Relaxed structures: Cd(0001) on CaF2(111) (fluorite structure)

The metal film is strained to fit the substrate, and the learned potential PET-MAD placed it. DFT then relaxed the substrate's upper half and the film's two nearest planes, with the rest of the film rigid.

The substrate's slab alone (21 Ca and 42 F atoms), relaxed in r2SCAN+rVV10:
63
Lattice="-9.5745 3.3167 0 -7.6596 -6.6334 0 0 0 30.6937" pbc="T T F"
F -11.485 -4.422 5.5
F -7.655 -4.422 5.5
F -13.4 -1.105 5.5
F -9.57 -1.105 5.5
F -5.74 -1.105 5.5
F -1.91 -1.105 5.5
F -7.655 2.212 5.5
Ca -9.573 -5.53 6.313
Ca -15.318 -2.213 6.313
Ca -11.488 -2.213 6.313
Ca -7.658 -2.213 6.313
Ca -3.828 -2.213 6.313
Ca -9.573 1.104 6.313
Ca -5.743 1.104 6.313
F -13.402 -3.317 7.116
F -9.572 -3.317 7.116
F -5.742 -3.317 7.116
F -11.487 0 7.116
F -7.657 0 7.116
F -3.827 0 7.116
F -9.572 3.316 7.116
F -9.574 -5.528 8.659
F -15.319 -2.211 8.659
F -11.489 -2.211 8.659
F -7.659 -2.211 8.659
F -3.829 -2.211 8.659
F -9.574 1.105 8.659
F -5.744 1.105 8.659
Ca -13.404 -3.317 9.454
Ca -9.575 -3.317 9.454
Ca -5.745 -3.317 9.454
Ca -11.489 0 9.454
Ca -7.66 0 9.454
Ca -3.83 0 9.454
Ca 0 0 9.454
F -11.489 -4.422 10.252
F -7.66 -4.422 10.252
F -13.404 -1.105 10.252
F -9.575 -1.105 10.252
F -5.745 -1.105 10.252
F -1.915 -1.105 10.252
F -7.66 2.211 10.252
F -13.406 -3.319 11.797
F -9.576 -3.319 11.797
F -5.746 -3.319 11.797
F -11.491 -0.003 11.797
F -7.661 -0.003 11.797
F -3.831 -0.003 11.797
F -0.002 -0.003 11.797
Ca -11.494 -4.424 12.597
Ca -7.664 -4.424 12.597
Ca -13.409 -1.107 12.597
Ca -9.579 -1.107 12.597
Ca -5.749 -1.107 12.597
Ca -1.919 -1.107 12.597
Ca -7.664 2.21 12.597
F -9.578 -5.53 13.413
F -15.323 -2.214 13.413
F -11.493 -2.214 13.413
F -7.663 -2.214 13.413
F -3.833 -2.214 13.413
F -9.578 1.103 13.413
F -5.748 1.103 13.413

The strained film alone (48 Cd atoms), relaxed in r2SCAN+rVV10:
48
Lattice="-9.5745 3.3167 0 -7.6596 -6.6334 0 0 0 30.6937" pbc="T T F"
Cd -6.988 -5.703 15.654
Cd -11.775 -4.045 15.654
Cd -8.902 -3.492 15.654
Cd -6.03 -2.939 15.654
Cd -3.158 -2.387 15.654
Cd -13.69 -1.834 15.654
Cd -10.817 -1.281 15.654
Cd -7.945 -0.728 15.654
Cd -5.073 -0.175 15.654
Cd -2.2 0.377 15.654
Cd -9.86 1.483 15.654
Cd -6.988 2.036 15.654
Cd -10.18 -4.597 18.475
Cd -7.308 -4.044 18.475
Cd -4.435 -3.491 18.475
Cd -14.967 -2.939 18.475
Cd -12.095 -2.386 18.475
Cd -9.223 -1.833 18.475
Cd -6.35 -1.28 18.475
Cd -3.478 -0.727 18.475
Cd -0.605 -0.175 18.475
Cd -11.137 0.378 18.475
Cd -8.265 0.931 18.475
Cd -5.393 1.484 18.475
Cd -6.986 -5.704 21.235
Cd -11.774 -4.046 21.235
Cd -8.901 -3.493 21.235
Cd -6.029 -2.94 21.235
Cd -3.157 -2.387 21.235
Cd -13.688 -1.834 21.235
Cd -10.816 -1.282 21.235
Cd -7.944 -0.729 21.235
Cd -5.071 -0.176 21.235
Cd -2.199 0.377 21.235
Cd -9.859 1.482 21.235
Cd -6.986 2.035 21.235
Cd -10.178 -4.598 24.021
Cd -7.305 -4.046 24.021
Cd -4.433 -3.493 24.021
Cd -14.965 -2.94 24.021
Cd -12.093 -2.387 24.021
Cd -9.22 -1.834 24.021
Cd -6.348 -1.282 24.021
Cd -3.476 -0.729 24.021
Cd -0.603 -0.176 24.021
Cd -11.135 0.377 24.021
Cd -8.263 0.93 24.021
Cd -5.391 1.482 24.021
